Relaxed surfaces of ScNbO4 (C2/m)

Miller indices refer to the conventional cell with roughly a = 12.8 Å, b = 3.9 Å, c = 6.8 Å, beta = 107.1°. A slab's termination, or an adsorbate's site, needn't be the most stable one. Unless it was free, the lattice is the bulk crystal's, which may come from another functional.

A (110) slab (6 Nb, 24 O and 6 Sc atoms), relaxed in PBEsol:
36
Lattice="6.7055 0 0 -1.918 6.5451 0 0 0 25.0647" pbc="T T F"
O 1.119 4.71 7.442
O 3.166 2.491 7.944
O 5.116 0.215 8.055
Sc 3.009 4.668 8.107
O 5.024 4.134 8.341
Nb 4.89 1.931 8.652
O 0.038 2.43 9
Nb 0.07 4.669 8.95
O -0.127 6.464 9.27
Sc 1.922 1.898 9.512
O 2.009 4.205 9.762
O 4.085 1.733 10.293
O -0.24 4.336 11.064
O 1.856 2.069 11.598
Sc 1.826 4.315 11.801
O 1.961 6.288 12.153
O 3.746 3.815 12.258
Nb 3.722 1.537 12.363
Nb -1.194 4.346 12.701
O 5.487 2.068 12.807
O -1.351 6.14 12.912
Sc 0.702 1.568 13.264
O 0.672 3.813 13.467
O 2.768 1.547 14.001
O 5.148 4.149 14.772
O 0.518 1.678 15.303
Sc 0.606 3.985 15.553
O 0.736 5.963 15.795
Nb 2.458 1.214 16.114
O 2.49 3.453 16.065
Nb 4.343 3.951 16.413
O 4.209 1.749 16.723
Sc 6.224 1.214 16.957
O 4.117 5.668 17.009
O -0.639 3.391 17.121
O 1.408 1.173 17.623

A (001) slab (4 Nb, 16 O and 4 Sc atoms), relaxed in PBEsol:
24
Lattice="3.8928 0 0 -1.9464 6.4168 0 0 0 26.1951" pbc="T T F"
O 0 0.131 7.421
O 0 3.909 7.539
O 1.946 2.277 7.752
Sc 1.946 4.535 7.865
Nb 0 1.879 8.039
O 0 1.742 9.832
O 1.946 4.656 9.858
Nb 1.946 4.551 11.667
Sc 0 1.943 11.819
O 0 4.147 11.802
O 1.946 2.5 12.158
O 1.946 6.349 12.229
O 0 1.913 14.037
O 1.946 4.481 13.967
O 1.946 0.266 14.393
Sc 1.946 2.47 14.376
Nb 1.946 6.279 14.528
O 1.946 6.173 16.337
O 1.946 2.671 16.363
Nb 1.946 2.534 18.156
Sc 1.946 6.294 18.33
O 0 2.136 18.443
O 1.946 0.503 18.656
O 1.946 4.282 18.774

A (40-1) slab (8 Nb, 32 O and 8 Sc atoms), relaxed in PBEsol:
48
Lattice="3.8928 0 0 1.9464 13.2589 0 0 0 26.5236" pbc="T T F"
O 3.893 2.524 7.459
O 1.946 4.554 7.504
Nb 3.893 4.609 7.951
O 3.893 6.464 8.132
O 1.946 9.033 8.098
O 1.946 12.986 8.388
Sc 3.893 8.399 8.573
Sc 1.946 10.968 8.72
Nb 3.893 1.475 8.935
O 3.893 10.634 9.102
O 1.946 1.507 9.444
O 3.893 3.968 9.655
O 3.893 8.417 10.609
O 1.946 10.624 10.774
O 3.893 1.637 11.104
Nb 3.893 10.662 11.205
Sc 1.946 1.192 11.576
O 3.893 12.421 11.592
Sc 3.893 3.778 11.666
O 3.893 5.788 11.898
O 1.946 3.323 12.123
Nb 3.893 7.543 12.295
O 1.946 7.607 12.707
O 3.893 9.76 12.841
O 1.946 1.168 13.683
O 3.893 3.321 13.817
Nb 1.946 3.385 14.229
O 3.893 7.605 14.401
O 1.946 5.14 14.626
Sc 1.946 7.15 14.858
Sc 3.893 9.736 14.947
O 3.893 11.766 14.932
Nb 1.946 0.266 15.319
O 1.946 9.291 15.42
O 3.893 0.304 15.749
O 1.946 2.511 15.914
O 1.946 6.96 16.869
O 3.893 9.421 17.079
O 1.946 0.294 17.422
Nb 1.946 9.453 17.588
Sc 1.946 13.219 17.804
Sc 1.946 2.529 17.95
O 1.946 11.201 18.135
O 3.893 1.895 18.426
O 1.946 4.464 18.392
Nb 1.946 6.319 18.572
O 3.893 6.374 19.02
O 1.946 8.404 19.064

A (100) slab (4 Nb, 16 O and 4 Sc atoms), relaxed in PBEsol:
24
Lattice="3.8928 0 0 0 6.8203 0 0 0 28.445" pbc="T T F"
O 0 2.725 7.822
O 0 0.129 9.319
Nb 0 2.008 9.367
O 1.946 2.185 9.909
Sc 0 5.538 10.612
O 0 3.453 10.989
O 1.946 5.362 11.19
Sc 1.946 3.197 11.695
O 0 6.246 12.6
O 1.946 1.395 12.659
Nb 1.946 6.446 13.018
O 1.946 4.205 13.559
O 1.946 6.387 14.886
Nb 1.946 4.145 15.427
O 1.946 2.376 15.786
O 0 4.346 15.845
Sc 1.946 0.574 16.75
O 1.946 5.23 17.255
O 0 0.319 17.456
Sc 0 5.053 17.833
O 1.946 1.587 18.536
Nb 0 1.764 19.078
O 0 3.642 19.126
O 0 1.047 20.623

A (60-1) slab (10 Nb, 40 O and 10 Sc atoms), relaxed in PBEsol:
60
Lattice="3.8928 0 0 1.9464 19.5617 0 0 0 27.501" pbc="T T F"
O 3.893 2.531 7.823
O 1.946 19.217 8.542
Nb 3.893 1.429 9.129
O 1.946 15.466 9.158
O 1.946 11.027 9.367
Sc 1.946 17.473 9.441
O 3.893 9.035 9.588
O 1.946 1.449 9.71
O 3.893 12.997 9.662
Sc 3.893 14.956 9.723
Nb 3.893 11.142 9.786
O 3.893 17.243 9.951
O 3.893 6.462 10.982
O 3.893 2.433 11.089
Nb 3.893 8.291 11.235
Sc 3.893 4.544 11.453
O 3.893 10.75 11.571
O 1.946 17.596 11.568
Sc 1.946 1.947 11.694
O 1.946 8.388 11.711
O 3.893 15.295 11.743
O 1.946 4.158 11.859
Nb 3.893 17.704 11.971
O 3.893 19.497 12.144
O 3.893 8.744 13.355
O 3.893 4.446 13.516
O 3.893 12.955 13.456
Nb 3.893 14.748 13.523
Sc 3.893 10.918 13.623
O 3.893 16.994 13.716
O 1.946 2.302 13.785
Sc 1.946 8.379 13.878
Nb 1.946 4.548 13.978
O 1.946 6.342 14.045
O 1.946 14.85 13.985
O 1.946 10.553 14.146
O 3.893 19.361 15.357
Nb 1.946 1.592 15.53
O 3.893 15.139 15.642
O 1.946 4.001 15.758
O 3.893 10.908 15.79
Sc 3.893 17.35 15.807
O 3.893 1.701 15.933
O 1.946 8.547 15.93
Sc 1.946 14.752 16.048
Nb 1.946 11.006 16.266
O 1.946 16.864 16.412
O 1.946 12.834 16.519
O 1.946 2.054 17.55
Nb 1.946 8.155 17.715
Sc 1.946 4.341 17.778
O 1.946 6.3 17.839
O 3.893 17.847 17.791
O 1.946 10.261 17.913
Sc 3.893 1.824 18.06
O 3.893 8.27 18.134
O 3.893 3.831 18.343
Nb 1.946 17.868 18.372
O 3.893 0.08 18.959
O 1.946 16.765 19.678

A (111) slab (8 Nb, 32 O and 8 Sc atoms), relaxed in PBEsol:
48
Lattice="6.7055 0 0 -0.788 7.8134 0 0 0 28.3993" pbc="T T F"
O 2.324 6.536 7.426
O -0.551 5.999 8.178
Sc 4.212 6.683 8.227
O 5.143 0.753 8.86
Nb 1.188 6.188 8.859
O 3.247 5.792 9.605
O 1.032 7.732 9.774
O 3.183 2.6 9.967
Nb 4.897 1.796 10.342
O 0.995 4.78 10.382
O 0.044 2.034 10.855
Sc 3.1 4.468 11.012
Sc 1.935 1.387 11.091
O 5.041 3.784 11.165
O 4.096 0.753 11.637
Nb 0.084 4.005 11.911
O 1.94 3.235 12.31
O 3.148 5.92 12.468
O -0.123 5.487 12.942
O 1.864 0.477 12.971
Nb 2.962 7.453 13.376
O -0.249 2.751 13.544
O 4.708 7.729 14.043
Sc 1.815 2.394 14.196
Sc -0.076 7.072 14.203
O 3.737 1.738 14.356
O 1.988 6.715 14.855
Nb 5.483 2.013 15.024
O 0.663 1.176 15.428
O 1.863 3.98 15.457
O 5.297 3.546 15.932
O -0.2 6.231 16.089
Nb 1.655 5.461 16.488
O 5.137 0.901 16.762
O 3.404 5.682 17.234
Sc 0.593 0.266 17.308
Sc 5.345 4.998 17.387
O 1.696 7.432 17.545
O 0.745 4.687 18.018
Nb 3.548 7.67 18.057
O 5.262 6.866 18.432
O 0.707 1.735 18.626
O 5.198 3.675 18.795
O 4.09 0.9 19.539
Nb 0.552 3.279 19.541
Sc 4.233 2.784 20.173
O 2.29 3.468 20.221
O 6.121 2.93 20.973

A (22-1) slab (12 Nb, 48 O and 12 Sc atoms), relaxed in PBEsol:
72
Lattice="6.7055 0 0 1.7396 13.2876 0 0 0 27.1682" pbc="T T F"
O 7.066 9 7.68
O 6.636 4.611 8.197
O 2.133 6.604 8.263
O 3.707 9.12 8.26
Nb 1.972 8.414 8.432
Sc 1.839 4.705 8.833
Sc 5.527 8.795 9.002
O 3.881 4.342 9.232
O 2.001 2.671 9.385
O 5.444 6.886 9.399
Nb 5.629 5.063 9.655
O 4.001 0.625 10.048
O 1.353 8.766 10.118
O 3.568 11.823 10.134
Nb 3.749 2.427 10.211
O 5.595 3.007 10.436
O 0.856 4.894 10.558
Sc 5.486 12.02 10.754
O 5.609 9.775 10.891
Sc 0.779 2.662 11.076
O 7.469 11.581 11.166
O 0.612 0.733 11.425
Nb 2.517 12.209 11.598
O 2.947 2.7 11.844
O 5.333 5.455 11.752
Nb 7.464 9.428 11.923
O 2.491 10.096 12.314
O 7.511 7.671 12.411
Sc 7.403 5.675 12.467
O 4.502 11.997 12.466
Sc 4.446 9.745 12.775
O 4.262 7.753 12.941
O 0.737 3.488 12.977
O 2.627 5.326 13.034
Nb 4.382 5.976 13.302
O 6.429 9.958 13.451
O 2.284 12.487 13.717
Nb 2.591 3.181 13.866
O 4.347 3.832 14.134
O 2.711 1.404 14.227
O 6.236 5.67 14.191
Sc 4.267 12.7 14.394
Sc 6.276 3.483 14.701
O 4.211 10.448 14.702
O 6.167 1.486 14.758
O 6.222 12.349 14.854
Nb 7.954 13.016 15.245
O 4.026 6.457 15.325
O 1.64 3.702 15.416
Nb 6.195 10.236 15.57
O 6.361 8.424 15.744
O 7.949 10.864 16.002
Sc 6.194 6.495 16.092
O 3.104 12.67 16.277
Sc 3.227 10.424 16.414
O 6.117 4.264 16.611
O 1.378 6.151 16.733
O 5.62 0.391 17.05
Nb 3.224 6.73 16.957
O 5.145 10.622 17.035
O 2.972 8.532 17.121
Nb 1.344 4.094 17.513
O 1.529 2.271 17.769
O 4.973 6.487 17.783
O 3.092 4.815 17.936
Sc 1.446 0.363 18.167
Sc 5.135 4.452 18.335
Nb 5.001 0.744 18.736
O 3.267 0.038 18.909
O 4.84 2.553 18.906
O 7.043 4.546 18.971
O 6.612 0.157 19.488
